Relaxed structures: C2/m CuAl(11-2) on Fm-3m RbI(100)

3 cells of CuAl(11-2) on 6 of RbI(100), with [111] along [011]; the film is strained by +2.7% and −3.2% in the plane and +0.3% along its normal. The learned potential PET-MAD placed the film on the substrate, for up to three pairs of terminations. DFT then relaxed up to 6 Å on each side of the interface, with the rest of the substrate held and the rest of the film rigid, and the same atoms of each slab alone.

The interface (75 Al, 75 Cu, 30 I and 30 Rb atoms), relaxed in r2SCAN+rVV10:
210
Lattice="10.3452 0 0 0 15.5178 0 0 0 43.2" pbc="T T F"
I 2.586 2.59 7.23
I 7.758 2.59 7.23
I 2.586 7.763 7.23
I 7.758 7.763 7.23
I 2.586 12.936 7.23
I 7.758 12.936 7.23
Rb 0.001 0.005 7.255
Rb 5.174 0.005 7.255
Rb 0.001 5.177 7.255
Rb 5.174 5.177 7.255
Rb 0.001 10.35 7.255
Rb 5.174 10.35 7.255
I 5.168 0.002 10.9
I 10.34 0.002 10.9
Rb 2.597 2.596 10.893
Rb 7.77 2.596 10.893
I 5.168 5.175 10.9
I 10.34 5.175 10.9
Rb 2.597 7.769 10.893
Rb 7.77 7.769 10.893
I 5.168 10.347 10.9
I 10.34 10.347 10.9
Rb 2.597 12.942 10.893
Rb 7.77 12.942 10.893
Rb 0 0 14.558
Rb 5.173 0 14.558
I 2.586 2.586 14.558
I 7.759 2.586 14.558
Rb 0 5.173 14.558
Rb 5.173 5.173 14.558
I 2.586 7.759 14.558
I 7.759 7.759 14.558
Rb 0 10.345 14.558
Rb 5.173 10.345 14.558
I 2.586 12.931 14.558
I 7.759 12.931 14.558
Rb 2.646 2.47 18.107
I 0.061 5.058 18.094
Rb 7.741 2.54 18.218
Rb 2.595 7.692 18.164
Rb 7.822 7.659 18.225
I 0.028 10.287 18.169
I 5.193 10.264 18.221
Rb 7.789 12.852 18.194
I 5.221 15.412 18.154
I 5.175 5.138 18.277
Rb 2.582 12.899 18.281
I 10.325 15.476 18.359
I 2.882 2.281 21.637
Rb 0.351 4.692 21.602
I 8.35 7.329 21.843
I 2.577 7.66 21.818
Rb 0.024 10.232 21.768
Rb 5.021 10.153 21.831
Rb 5.284 15.243 21.772
I 7.682 2.594 21.881
I 7.641 12.621 21.876
Rb 5.307 5.231 22.023
I 2.491 12.872 22.006
Rb 10.299 15.492 22.206
Cu 2.907 1.667 24.197
Cu 9.688 6.827 24.221
Cu 6.408 12.01 24.264
Cu 1.573 5.95 24.805
Cu 5.103 0.801 24.889
Al 3.207 7.94 24.876
Cu 8.549 11.109 24.897
Al 6.707 2.716 24.972
Al 6.567 9.635 25.111
Al 3.131 14.909 25.116
Al 7.291 0.079 25.233
Al 9.959 4.543 25.158
Cu 2.17 12.375 25.205
Al 10.127 13.008 25.232
Cu 9.061 2.035 25.318
Al 3.765 5.325 25.319
Cu 5.525 7.228 25.267
Al 0.398 10.411 25.28
Cu 1.914 3.563 25.483
Cu 5.405 13.908 25.504
Cu 8.865 8.728 25.565
Al 4.486 11.53 25.646
Al 1.012 1.205 25.653
Al 7.81 6.374 25.672
Al 4.232 2.713 26.026
Al 0.803 7.829 26.047
Cu 5.899 4.798 26.085
Cu 2.509 9.983 26.095
Al 7.673 13.018 26.131
Cu 9.385 15.173 26.125
Cu 8.122 3.98 26.632
Cu 4.7 9.154 26.644
Cu 1.284 14.355 26.628
Cu 0.004 3.163 27.244
Cu 6.9 8.324 27.244
Cu 3.465 13.486 27.187
Al 5.131 0.145 27.297
Al 1.637 5.29 27.288
Al 8.559 10.481 27.322
Al 8.343 1.634 27.62
Al 4.903 6.796 27.606
Al 1.464 11.951 27.563
Cu 3.948 4.449 27.782
Cu 0.512 9.605 27.772
Cu 7.417 14.805 27.796
Al 2.154 2.573 27.896
Al 9.049 7.725 27.909
Al 5.602 12.926 27.918
Cu 0.379 0.699 28.079
Cu 7.259 5.859 28.091
Cu 3.827 11.046 28.076
Al 6.294 3.487 28.225
Al 2.862 8.659 28.227
Al 9.769 13.823 28.223
Cu 4.296 1.988 28.626
Al 9.572 4.994 28.599
Cu 0.853 7.153 28.62
Al 6.133 10.175 28.595
Al 2.702 15.343 28.582
Cu 7.746 12.332 28.658
Cu 6.527 1.179 29.232
Cu 3.077 6.345 29.222
Cu 9.989 11.52 29.225
Cu 8.755 0.347 29.749
Cu 5.307 5.519 29.749
Cu 1.859 10.692 29.749
Al 0.027 2.499 29.774
Al 6.924 7.672 29.774
Al 3.476 12.845 29.774
Al 3.274 4.019 30.143
Al 10.171 9.191 30.143
Al 6.722 14.364 30.143
Cu 2.354 1.615 30.299
Cu 9.251 6.788 30.299
Cu 5.802 11.961 30.299
Al 7.434 4.919 30.458
Al 3.985 10.092 30.458
Al 0.537 15.265 30.458
Cu 5.614 3.051 30.618
Cu 2.165 8.224 30.618
Cu 9.062 13.396 30.618
Al 4.693 0.648 30.774
Al 1.244 5.821 30.774
Al 8.141 10.993 30.774
Al 7.944 2.168 31.144
Al 4.496 7.34 31.144
Al 1.047 12.513 31.144
Cu 9.568 4.331 31.164
Cu 6.12 9.504 31.164
Cu 2.671 14.677 31.164
Cu 1.438 3.492 31.697
Cu 8.335 8.664 31.697
Cu 4.886 13.837 31.697
Cu 3.68 2.668 32.227
Cu 0.232 7.84 32.227
Cu 7.128 13.013 32.227
Al 5.282 4.839 32.312
Al 1.833 10.012 32.312
Al 8.73 15.184 32.312
Al 1.659 1.196 32.703
Al 8.556 6.369 32.703
Al 5.107 11.541 32.703
Cu 7.602 3.954 32.784
Cu 4.153 9.127 32.784
Cu 0.705 14.3 32.784
Al 5.81 2.089 32.976
Al 2.362 7.262 32.976
Al 9.259 12.434 32.976
Cu 3.999 0.244 33.139
Cu 0.551 5.416 33.139
Cu 7.447 10.589 33.139
Al 9.975 3.035 33.312
Al 6.526 8.207 33.312
Al 3.078 13.38 33.312
Al 2.842 4.512 33.572
Al 9.739 9.685 33.572
Al 6.291 14.857 33.572
Cu 7.96 1.526 33.651
Cu 4.512 6.698 33.651
Cu 1.064 11.871 33.651
Cu 10.137 0.626 34.28
Cu 6.689 5.799 34.28
Cu 3.24 10.971 34.28
Al 3.825 2.076 34.839
Cu 8.909 4.984 34.753
Al 0.376 7.249 34.839
Cu 5.461 10.157 34.753
Al 7.273 12.421 34.839
Cu 2.012 15.33 34.753
Al 6.891 3.451 35.218
Al 3.442 8.624 35.218
Al 10.339 13.797 35.218
Cu 6.003 1.082 35.327
Cu 2.555 6.255 35.327
Cu 9.451 11.427 35.327
Cu 9.222 2.619 35.611
Cu 5.774 7.792 35.611
Cu 2.325 12.964 35.611
Al 8.262 0.083 35.711
Al 1.28 1.987 35.716
Al 0.642 4.609 35.709
Al 4.814 5.256 35.711
Al 8.176 7.16 35.716
Al 7.539 9.781 35.709
Al 1.365 10.428 35.711
Al 4.728 12.332 35.716
Al 4.09 14.954 35.709
Cu 2.849 3.88 36.017
Cu 9.746 9.052 36.017
Cu 6.298 14.225 36.017

The strained slab of C2/m CuAl(11-2) alone (75 Al and 75 Cu atoms), relaxed in r2SCAN+rVV10:
150
Lattice="10.3452 0 0 0 15.5178 0 0 0 25.6" pbc="T T F"
Cu 2.914 1.599 7.004
Cu 9.811 6.772 7.003
Cu 6.362 11.945 7.003
Cu 5.102 0.765 7.43
Cu 1.653 5.937 7.43
Cu 8.55 11.11 7.43
Al 6.703 2.719 7.642
Al 10.01 4.418 7.602
Al 3.254 7.892 7.642
Al 6.561 9.591 7.602
Al 10.151 13.064 7.641
Al 3.113 14.763 7.602
Al 7.312 0.077 7.735
Al 3.864 5.25 7.736
Al 0.415 10.422 7.736
Cu 9.012 2.026 7.856
Cu 5.564 7.199 7.856
Cu 2.115 12.371 7.856
Cu 1.979 3.558 8.104
Cu 8.876 8.73 8.104
Cu 5.428 13.903 8.105
Al 0.931 1.175 8.209
Al 7.828 6.347 8.209
Al 4.379 11.52 8.209
Al 4.293 2.696 8.675
Cu 5.915 4.811 8.732
Al 0.845 7.869 8.675
Cu 2.466 9.984 8.732
Al 7.742 13.041 8.675
Cu 9.363 15.156 8.732
Cu 8.165 4.002 9.217
Cu 4.716 9.175 9.217
Cu 1.268 14.347 9.217
Cu 0.013 3.152 9.796
Cu 6.91 8.325 9.796
Cu 3.461 13.497 9.797
Al 5.105 0.133 9.855
Al 1.657 5.306 9.855
Al 8.553 10.478 9.855
Al 8.342 1.621 10.173
Al 4.894 6.793 10.173
Al 1.446 11.966 10.173
Cu 3.95 4.445 10.368
Cu 0.501 9.618 10.369
Cu 7.398 14.79 10.368
Al 2.162 2.547 10.453
Al 9.058 7.72 10.453
Al 5.61 12.892 10.453
Cu 0.378 0.693 10.666
Cu 7.275 5.865 10.666
Cu 3.826 11.038 10.666
Al 6.312 3.468 10.806
Al 2.864 8.64 10.806
Al 9.761 13.813 10.806
Cu 4.295 1.972 11.222
Al 9.589 4.982 11.176
Cu 0.847 7.145 11.222
Al 6.141 10.155 11.176
Cu 7.744 12.318 11.222
Al 2.692 15.327 11.176
Cu 6.527 1.163 11.8
Cu 3.078 6.335 11.8
Cu 9.975 11.508 11.8
Cu 8.75 0.333 12.321
Al 0.022 2.485 12.345
Cu 5.302 5.505 12.321
Al 6.919 7.658 12.345
Cu 1.853 10.678 12.321
Al 3.47 12.83 12.345
Al 3.268 4.005 12.714
Al 10.165 9.177 12.714
Al 6.717 14.35 12.714
Cu 2.349 1.601 12.87
Cu 9.245 6.774 12.87
Cu 5.797 11.947 12.87
Al 7.428 4.905 13.029
Al 3.98 10.078 13.029
Al 0.531 15.251 13.029
Cu 5.608 3.037 13.189
Cu 2.16 8.21 13.189
Cu 9.057 13.382 13.189
Al 4.688 0.634 13.345
Al 1.239 5.807 13.345
Al 8.136 10.979 13.345
Al 7.939 2.154 13.715
Cu 9.563 4.317 13.736
Al 4.49 7.326 13.715
Cu 6.114 9.49 13.736
Al 1.042 12.499 13.715
Cu 2.666 14.662 13.736
Cu 1.432 3.478 14.269
Cu 8.329 8.65 14.269
Cu 4.881 13.823 14.269
Cu 3.675 2.654 14.798
Cu 0.226 7.826 14.798
Cu 7.123 12.999 14.798
Al 5.276 4.825 14.884
Al 1.828 9.998 14.884
Al 8.725 15.17 14.884
Al 1.654 1.182 15.274
Al 8.55 6.355 15.274
Al 5.102 11.527 15.274
Cu 7.596 3.94 15.356
Cu 4.148 9.113 15.356
Cu 0.699 14.285 15.356
Al 5.805 2.075 15.548
Al 2.357 7.248 15.548
Al 9.254 12.42 15.548
Cu 3.994 0.229 15.71
Cu 0.545 5.402 15.71
Cu 7.442 10.575 15.71
Al 9.969 3.021 15.884
Al 6.521 8.193 15.884
Al 3.073 13.366 15.884
Al 2.837 4.498 16.144
Al 9.734 9.671 16.144
Al 6.285 14.843 16.144
Cu 7.955 1.512 16.222
Cu 4.507 6.684 16.222
Cu 1.058 11.857 16.222
Cu 10.132 0.612 16.851
Cu 6.683 5.785 16.851
Cu 3.235 10.957 16.851
Cu 8.904 4.97 17.325
Cu 5.455 10.143 17.325
Cu 2.007 15.316 17.325
Al 3.819 2.062 17.41
Al 0.371 7.235 17.41
Al 7.268 12.407 17.41
Al 6.886 3.437 17.789
Al 3.437 8.61 17.789
Al 10.334 13.783 17.789
Cu 5.998 1.068 17.898
Cu 2.549 6.241 17.898
Cu 9.446 11.413 17.898
Cu 9.217 2.605 18.182
Cu 5.768 7.778 18.182
Cu 2.32 12.95 18.182
Al 8.257 0.069 18.283
Al 1.274 1.973 18.288
Al 0.637 4.595 18.281
Al 4.808 5.242 18.283
Al 8.171 7.146 18.288
Al 7.533 9.767 18.281
Al 1.36 10.414 18.283
Al 4.722 12.318 18.288
Al 4.085 14.94 18.281
Cu 2.844 3.866 18.589
Cu 9.741 9.038 18.589
Cu 6.293 14.211 18.589

The interface (75 Al, 75 Cu, 30 I and 30 Rb atoms), relaxed in r2SCAN+rVV10:
210
Lattice="10.3452 0 0 0 15.5178 0 0 0 43.2" pbc="T T F"
Rb 0.001 0.005 7.244
Rb 5.174 0.005 7.244
I 2.586 2.59 7.219
I 7.758 2.59 7.219
Rb 0.001 5.177 7.244
Rb 5.174 5.177 7.244
I 2.586 7.763 7.219
I 7.758 7.763 7.219
Rb 0.001 10.35 7.244
Rb 5.174 10.35 7.244
I 2.586 12.936 7.219
I 7.758 12.936 7.219
I 5.168 0.002 10.89
I 10.34 0.002 10.89
Rb 2.597 2.596 10.882
Rb 7.77 2.596 10.882
I 5.168 5.175 10.89
I 10.34 5.175 10.89
Rb 2.597 7.769 10.882
Rb 7.77 7.769 10.882
I 5.168 10.347 10.89
I 10.34 10.347 10.89
Rb 2.597 12.942 10.882
Rb 7.77 12.942 10.882
Rb 0 0 14.547
Rb 5.173 0 14.547
I 2.586 2.586 14.547
I 7.759 2.586 14.547
Rb 0 5.173 14.547
Rb 5.173 5.173 14.547
I 2.586 7.759 14.547
I 7.759 7.759 14.547
Rb 0 10.345 14.547
Rb 5.173 10.345 14.547
I 2.586 12.931 14.547
I 7.759 12.931 14.547
Rb 2.584 7.679 18.007
I 5.212 5.101 18.112
Rb 2.59 2.538 18.203
Rb 7.766 2.488 18.186
I 0.012 10.264 18.209
I 5.189 10.285 18.236
Rb 2.587 12.848 18.248
Rb 7.781 12.874 18.163
I 0.022 15.456 18.176
I 10.321 5.105 18.301
Rb 7.775 7.702 18.253
I 5.165 15.434 18.389
I 2.734 7.594 21.433
Rb 5.198 5.021 21.674
I 2.529 2.611 21.807
I 8.052 12.788 21.754
Rb 0.191 15.451 21.819
I 7.748 2.345 21.888
Rb 0.037 9.971 21.905
Rb 5.21 10.23 21.939
I 7.723 7.621 22.001
I 2.481 12.645 21.959
Rb 0.05 5.138 22.159
Rb 5.089 15.3 22.312
Cu 6.183 2.548 24.033
Cu 2.672 7.629 23.991
Cu 9.464 12.793 23.975
Cu 1.509 11.907 24.42
Cu 8.418 1.56 24.519
Cu 4.933 6.708 24.691
Cu 0.25 0.691 25.101
Cu 7.114 5.827 25.112
Cu 3.681 11.022 25.142
Al 1.902 2.629 25.176
Al 8.772 7.844 25.186
Al 5.115 4.333 25.294
Al 1.692 9.524 25.28
Al 8.595 14.755 25.317
Al 5.298 12.929 25.442
Al 2.449 -0.001 25.479
Cu 4.239 1.924 25.454
Cu 0.723 7.123 25.453
Al 5.906 10.345 25.541
Cu 7.649 12.262 25.546
Al 9.321 5.233 25.6
Cu 0.565 13.804 25.732
Cu 4.058 8.655 25.81
Cu 7.539 3.482 25.877
Al 2.979 6.194 25.94
Al 9.994 11.377 25.909
Al 6.514 1.053 25.964
Al 9.818 2.589 26.326
Cu 1.084 4.66 26.376
Al 6.395 7.768 26.376
Cu 8.009 9.868 26.39
Al 2.824 12.915 26.358
Cu 4.531 15.053 26.401
Cu 3.319 3.868 26.912
Cu 10.235 9.066 26.934
Cu 6.784 14.249 26.934
Al 0.277 0.041 27.521
Cu 5.531 3.07 27.517
Cu 2.081 8.241 27.5
Cu 8.976 13.41 27.491
Al 7.132 5.208 27.577
Al 3.71 10.384 27.563
Al 3.524 1.524 27.822
Al 0.09 6.697 27.834
Al 6.967 11.874 27.871
Cu 9.463 4.346 28.053
Al 4.231 7.614 28.137
Cu 6.025 9.528 28.064
Cu 2.578 14.704 28.063
Al 7.676 2.459 28.185
Al 0.771 12.829 28.16
Cu 9.338 10.952 28.342
Cu 5.885 0.596 28.366
Cu 2.435 5.76 28.361
Al 1.477 3.377 28.502
Al 8.385 8.561 28.511
Al 4.912 13.725 28.502
Cu 9.815 1.882 28.919
Al 4.745 4.886 28.897
Cu 6.362 7.069 28.929
Al 1.309 10.071 28.888
Cu 2.901 12.232 28.925
Al 8.22 15.246 28.877
Cu 1.699 1.077 29.474
Cu 8.597 6.251 29.474
Cu 5.138 11.421 29.487
Cu 3.917 0.251 30.019
Al 5.534 2.404 30.044
Cu 0.469 5.424 30.019
Al 2.086 7.577 30.044
Cu 7.365 10.597 30.019
Al 8.983 12.749 30.044
Al 8.781 3.924 30.413
Al 5.332 9.096 30.413
Al 1.884 14.269 30.413
Cu 7.861 1.52 30.569
Cu 4.412 6.693 30.569
Cu 0.964 11.865 30.569
Al 2.595 4.824 30.728
Al 9.492 9.997 30.728
Al 6.044 15.169 30.728
Cu 0.775 2.956 30.888
Cu 7.672 8.129 30.888
Cu 4.223 13.301 30.888
Al 10.2 0.553 31.044
Al 6.751 5.726 31.044
Al 3.303 10.898 31.044
Al 3.147 2.074 31.396
Cu 4.739 4.239 31.436
Al 10.044 7.247 31.396
Cu 1.291 9.412 31.436
Al 6.595 12.419 31.396
Cu 8.187 14.584 31.436
Cu 6.954 3.39 31.928
Cu 3.506 8.563 31.928
Cu 0.058 13.735 31.928
Cu 9.21 2.556 32.491
Cu 5.761 7.729 32.491
Cu 2.313 12.901 32.491
Al 0.362 4.733 32.613
Al 7.259 9.905 32.613
Al 3.81 15.078 32.613
Al 7.192 1.085 32.974
Cu 2.749 3.864 33.026
Al 3.744 6.258 32.974
Cu 9.646 9.037 33.026
Al 0.295 11.43 32.974
Cu 6.197 14.21 33.026
Al 1.018 1.924 33.191
Al 7.914 7.096 33.191
Al 4.466 12.269 33.191
Cu 9.533 0.16 33.435
Cu 6.085 5.332 33.435
Cu 2.637 10.505 33.435
Al 5.189 2.957 33.586
Al 1.74 8.129 33.586
Al 8.637 13.302 33.586
Cu 3.182 1.526 33.966
Cu 10.078 6.698 33.966
Cu 6.63 11.871 33.966
Al 8.054 3.967 34.1
Al 4.605 9.14 34.1
Al 1.157 14.312 34.1
Cu 5.298 0.503 34.534
Cu 1.85 5.676 34.534
Cu 8.747 10.848 34.534
Cu 4.062 4.835 35.022
Cu 0.614 10.008 35.022
Cu 7.51 15.18 35.022
Al 9.436 2.001 35.209
Al 5.988 7.173 35.209
Al 2.539 12.346 35.209
Cu 1.192 0.85 35.455
Al 2.059 3.281 35.484
Cu 8.089 6.022 35.455
Al 8.956 8.454 35.484
Cu 4.64 11.195 35.455
Al 5.508 13.627 35.484
Al 10.184 4.785 35.564
Al 6.736 9.958 35.564
Al 3.288 15.13 35.564
Al 6.864 1.929 35.804
Al 3.416 7.102 35.804
Al 10.312 12.275 35.804
Cu 4.467 2.555 35.912
Cu 1.018 7.727 35.912
Cu 7.915 12.9 35.912
Al 6.199 4.493 36.02
Al 2.751 9.665 36.02
Al 9.648 14.838 36.02

The strained slab of C2/m CuAl(11-2) alone (75 Al and 75 Cu atoms), relaxed in r2SCAN+rVV10:
150
Lattice="10.3452 0 0 0 15.5178 0 0 0 25.6" pbc="T T F"
Cu 6.144 2.471 6.832
Cu 2.695 7.644 6.832
Cu 9.592 12.817 6.832
Cu 8.398 1.542 7.379
Cu 4.949 6.714 7.379
Cu 1.501 11.887 7.379
Cu 0.248 0.678 7.842
Cu 7.144 5.851 7.842
Cu 3.696 11.023 7.842
Al 1.888 2.629 8.024
Al 5.115 4.348 7.968
Al 8.784 7.801 8.024
Al 1.666 9.521 7.968
Al 5.336 12.974 8.024
Al 8.563 14.694 7.968
Al 9.38 5.169 8.148
Al 5.932 10.342 8.148
Al 2.483 15.515 8.148
Cu 4.196 1.918 8.193
Cu 0.748 7.09 8.193
Cu 7.645 12.263 8.193
Cu 7.539 3.496 8.553
Cu 4.091 8.669 8.553
Cu 0.642 13.841 8.553
Al 6.478 0.997 8.7
Al 3.029 6.169 8.7
Al 9.926 11.342 8.7
Al 9.823 2.592 9.1
Al 6.375 7.764 9.1
Al 2.926 12.937 9.1
Cu 1.079 4.688 9.156
Cu 7.976 9.861 9.156
Cu 4.527 15.034 9.156
Cu 3.335 3.876 9.663
Cu 10.232 9.049 9.663
Cu 6.784 14.222 9.663
Cu 5.537 3.051 10.205
Cu 2.088 8.224 10.205
Cu 8.985 13.397 10.205
Al 0.266 0.051 10.265
Al 7.162 5.224 10.265
Al 3.714 10.397 10.265
Al 3.526 1.511 10.558
Al 0.078 6.684 10.558
Al 6.974 11.857 10.558
Cu 9.462 4.345 10.789
Cu 6.013 9.518 10.789
Cu 2.565 14.69 10.789
Al 7.679 2.452 10.881
Al 4.231 7.625 10.881
Al 0.783 12.797 10.881
Cu 5.89 0.58 11.11
Cu 2.442 5.753 11.11
Cu 9.339 10.925 11.11
Al 1.476 3.358 11.233
Al 8.373 8.531 11.233
Al 4.924 13.704 11.233
Al 4.767 4.875 11.611
Al 1.318 10.048 11.611
Al 8.215 15.22 11.611
Cu 9.806 1.875 11.664
Cu 6.357 7.047 11.664
Cu 2.909 12.22 11.664
Cu 1.699 1.062 12.206
Cu 8.596 6.235 12.206
Cu 5.147 11.408 12.206
Cu 3.916 0.232 12.747
Cu 0.468 5.404 12.747
Cu 7.364 10.577 12.747
Al 5.533 2.384 12.772
Al 2.085 7.557 12.772
Al 8.982 12.729 12.772
Al 8.78 3.904 13.141
Al 5.331 9.076 13.141
Al 1.883 14.249 13.141
Cu 7.86 1.5 13.297
Cu 4.411 6.673 13.297
Cu 0.963 11.845 13.297
Al 2.594 4.804 13.456
Al 9.491 9.977 13.456
Al 6.043 15.149 13.456
Cu 0.774 2.936 13.616
Cu 7.671 8.109 13.616
Cu 4.223 13.281 13.616
Al 10.199 0.533 13.772
Al 6.75 5.706 13.772
Al 3.302 10.878 13.772
Al 3.146 2.054 14.124
Al 10.043 7.227 14.124
Al 6.594 12.399 14.124
Cu 4.738 4.219 14.164
Cu 1.29 9.392 14.164
Cu 8.187 14.564 14.164
Cu 6.953 3.37 14.656
Cu 3.505 8.543 14.656
Cu 0.057 13.715 14.656
Cu 9.209 2.536 15.218
Cu 5.76 7.709 15.218
Cu 2.312 12.881 15.218
Al 0.361 4.713 15.341
Al 7.258 9.886 15.341
Al 3.809 15.058 15.341
Al 7.191 1.065 15.702
Al 3.743 6.238 15.702
Al 0.294 11.41 15.702
Cu 2.748 3.844 15.754
Cu 9.645 9.017 15.754
Cu 6.197 14.19 15.754
Al 1.017 1.904 15.919
Al 7.913 7.076 15.919
Al 4.465 12.249 15.919
Cu 9.532 0.14 16.163
Cu 6.084 5.312 16.163
Cu 2.636 10.485 16.163
Al 5.188 2.937 16.313
Al 1.739 8.109 16.313
Al 8.636 13.282 16.313
Cu 3.181 1.506 16.694
Cu 10.077 6.678 16.694
Cu 6.629 11.851 16.694
Al 8.053 3.947 16.828
Al 4.604 9.12 16.828
Al 1.156 14.292 16.828
Cu 5.297 0.483 17.262
Cu 1.849 5.656 17.262
Cu 8.746 10.829 17.262
Cu 4.061 4.815 17.75
Cu 0.613 9.988 17.75
Cu 7.51 15.161 17.75
Al 9.435 1.981 17.937
Al 5.987 7.154 17.937
Al 2.538 12.326 17.937
Cu 1.191 0.83 18.183
Al 2.059 3.261 18.212
Cu 8.088 6.003 18.183
Al 8.955 8.434 18.212
Cu 4.639 11.175 18.183
Al 5.507 13.607 18.212
Al 10.183 4.765 18.291
Al 6.735 9.938 18.291
Al 3.287 15.11 18.291
Al 6.863 1.91 18.532
Al 3.415 7.082 18.532
Al 10.312 12.255 18.532
Cu 4.466 2.535 18.64
Cu 1.018 7.708 18.64
Cu 7.914 12.88 18.64
Al 6.198 4.473 18.748
Al 2.75 9.646 18.748
Al 9.647 14.818 18.748

The interface (75 Al, 75 Cu, 30 I and 30 Rb atoms), relaxed in r2SCAN+rVV10:
210
Lattice="10.3452 0 0 0 15.5178 0 0 0 43.2" pbc="T T F"
I 2.586 2.59 7.047
I 7.758 2.59 7.047
I 2.586 7.763 7.047
I 7.758 7.763 7.047
I 2.586 12.936 7.047
I 7.758 12.936 7.047
Rb 0.001 0.005 7.072
Rb 5.174 0.005 7.072
Rb 0.001 5.177 7.072
Rb 5.174 5.177 7.072
Rb 0.001 10.35 7.072
Rb 5.174 10.35 7.072
I 5.168 0.002 10.718
I 10.34 0.002 10.718
Rb 2.597 2.596 10.71
Rb 7.77 2.596 10.71
I 5.168 5.175 10.718
I 10.34 5.175 10.718
Rb 2.597 7.769 10.71
Rb 7.77 7.769 10.71
I 5.168 10.347 10.718
I 10.34 10.347 10.718
Rb 2.597 12.942 10.71
Rb 7.77 12.942 10.71
Rb 0 0 14.375
Rb 5.173 0 14.375
I 2.586 2.586 14.375
I 7.759 2.586 14.375
Rb 0 5.173 14.375
Rb 5.173 5.173 14.375
I 2.586 7.759 14.375
I 7.759 7.759 14.375
Rb 0 10.345 14.375
Rb 5.173 10.345 14.375
I 2.586 12.931 14.375
I 7.759 12.931 14.375
I 5.205 15.51 17.939
Rb 2.594 2.594 17.997
Rb 7.799 2.57 17.991
I 5.231 5.134 18.023
Rb 2.641 7.71 17.997
Rb 7.74 7.814 18
I 0.077 10.319 17.973
Rb 7.799 12.867 18.005
Rb 2.597 12.96 18.023
I 10.329 5.183 18.059
I 5.131 10.373 18.096
I 0.015 15.513 18.09
Rb 5.54 15.37 21.448
I 2.863 2.417 21.612
I 7.846 2.561 21.647
I 2.652 7.555 21.571
I 7.657 8.057 21.609
Rb 0.279 10.259 21.561
I 7.937 12.666 21.585
Rb 5.315 5.168 21.69
Rb 10.187 5.294 21.721
Rb 0.016 0.027 21.836
I 2.693 13.223 21.763
Rb 5 10.409 21.913
Al 2.598 2.787 24.444
Cu 7.162 8.695 24.426
Cu 3.691 13.877 24.465
Cu 0.347 3.541 24.704
Al 8.627 2.176 24.852
Al 1.887 5.449 24.911
Al 5.161 7.351 24.948
Al 8.682 10.695 24.857
Al 5.94 13.145 24.857
Al 5.261 0.267 24.985
Cu 4.278 4.835 25.042
Al 9.367 8.025 24.972
Cu 0.743 9.998 25.031
Al 1.704 12.466 24.951
Cu 7.69 15.169 25.019
Cu 0.556 1.211 25.28
Cu 7.435 6.33 25.276
Cu 3.988 11.526 25.316
Al 6.591 3.982 25.397
Al 3.094 9.17 25.388
Al 10.032 14.339 25.42
Al 2.713 0.226 25.713
Al 6.142 10.486 25.718
Cu 4.492 2.474 25.841
Al 9.649 5.391 25.759
Cu 1.106 7.623 25.884
Cu 7.987 12.83 25.916
Cu 6.761 1.641 26.338
Cu 3.311 6.794 26.395
Cu 10.181 11.952 26.393
Cu 8.926 0.748 26.989
Cu 5.494 5.92 27.012
Al 7.176 8.118 26.967
Cu 2.013 11.06 27.012
Al 3.713 13.346 26.952
Al 0.212 2.927 27.087
Al 3.496 4.4 27.333
Al 0.027 9.557 27.334
Al 6.918 14.741 27.311
Cu 2.52 2.051 27.468
Cu 9.448 7.212 27.513
Cu 5.961 12.378 27.466
Al 0.743 0.208 27.643
Al 7.644 5.367 27.651
Al 4.179 10.561 27.661
Cu 5.854 3.481 27.818
Cu 2.422 8.662 27.849
Cu 9.323 13.843 27.846
Al 4.865 1.111 27.92
Al 1.439 6.275 27.96
Al 8.311 11.448 27.956
Al 8.156 2.613 28.338
Al 4.747 7.798 28.323
Cu 6.33 9.929 28.339
Al 1.305 12.973 28.32
Cu 9.775 4.787 28.398
Cu 2.879 15.119 28.364
Cu 1.673 3.968 28.95
Cu 5.115 14.32 28.948
Cu 8.56 9.137 28.95
Al 8.931 0.11 29.514
Cu 3.885 3.121 29.475
Al 5.482 5.279 29.505
Cu 0.438 8.299 29.483
Al 2.027 10.45 29.518
Cu 7.329 13.468 29.46
Al 1.866 1.634 29.879
Al 8.763 6.806 29.879
Al 5.315 11.979 29.879
Cu 7.843 4.403 30.035
Cu 4.395 9.575 30.035
Cu 0.946 14.748 30.035
Al 6.026 2.534 30.194
Al 2.578 7.707 30.194
Al 9.474 12.88 30.194
Cu 4.206 0.666 30.354
Cu 0.758 5.839 30.354
Cu 7.654 11.011 30.354
Al 10.182 3.436 30.51
Al 6.734 8.608 30.51
Al 3.285 13.781 30.51
Cu 8.153 1.935 30.906
Al 3.088 4.955 30.88
Cu 4.705 7.108 30.906
Al 9.985 10.128 30.88
Cu 1.256 12.281 30.906
Al 6.536 15.301 30.88
Cu 0.033 1.112 31.431
Cu 6.93 6.285 31.431
Cu 3.482 11.457 31.431
Cu 2.272 0.291 31.969
Al 3.871 2.464 32.037
Cu 9.169 5.464 31.969
Al 0.423 7.636 32.037
Cu 5.721 10.636 31.969
Al 7.319 12.809 32.037
Al 7.14 3.979 32.418
Al 3.691 9.151 32.418
Al 0.243 14.324 32.418
Cu 6.188 1.563 32.53
Cu 2.74 6.736 32.53
Cu 9.636 11.909 32.53
Al 0.95 4.893 32.736
Al 7.847 10.066 32.736
Al 4.398 15.238 32.736
Cu 9.495 3.007 32.852
Cu 6.047 8.179 32.852
Cu 2.598 13.352 32.852
Al 8.558 0.628 33.031
Al 5.109 5.801 33.031
Al 1.661 10.973 33.031
Al 1.453 2.138 33.337
Al 8.35 7.311 33.337
Al 4.902 12.484 33.337
Cu 3.089 4.288 33.425
Cu 9.986 9.46 33.425
Cu 6.538 14.633 33.425
Cu 5.284 3.416 33.992
Cu 1.836 8.589 33.992
Cu 8.733 13.761 33.992
Cu 7.533 2.624 34.481
Al 9.153 4.758 34.509
Cu 4.085 7.797 34.481
Al 5.704 9.931 34.509
Cu 0.636 12.97 34.481
Al 2.256 15.103 34.509
Al 5.62 1.092 34.985
Al 2.172 6.264 34.985
Al 9.069 11.437 34.985
Cu 1.121 3.876 35.071
Cu 8.018 9.048 35.071
Cu 4.569 14.221 35.071
Cu 7.88 0.24 35.358
Al 9.613 2.187 35.418
Cu 4.432 5.412 35.358
Al 6.165 7.36 35.418
Cu 0.983 10.585 35.358
Al 2.716 12.533 35.418
Al 6.731 4.735 35.527
Al 3.282 9.908 35.527
Al 10.179 15.08 35.527
Al 3.443 3.01 35.613
Al 10.34 8.183 35.613
Al 6.891 13.355 35.613
Cu 1.463 1.49 35.781
Cu 8.36 6.663 35.781
Cu 4.911 11.835 35.781
Cu 3.649 0.656 36.205
Cu 0.2 5.828 36.205
Cu 7.097 11.001 36.205
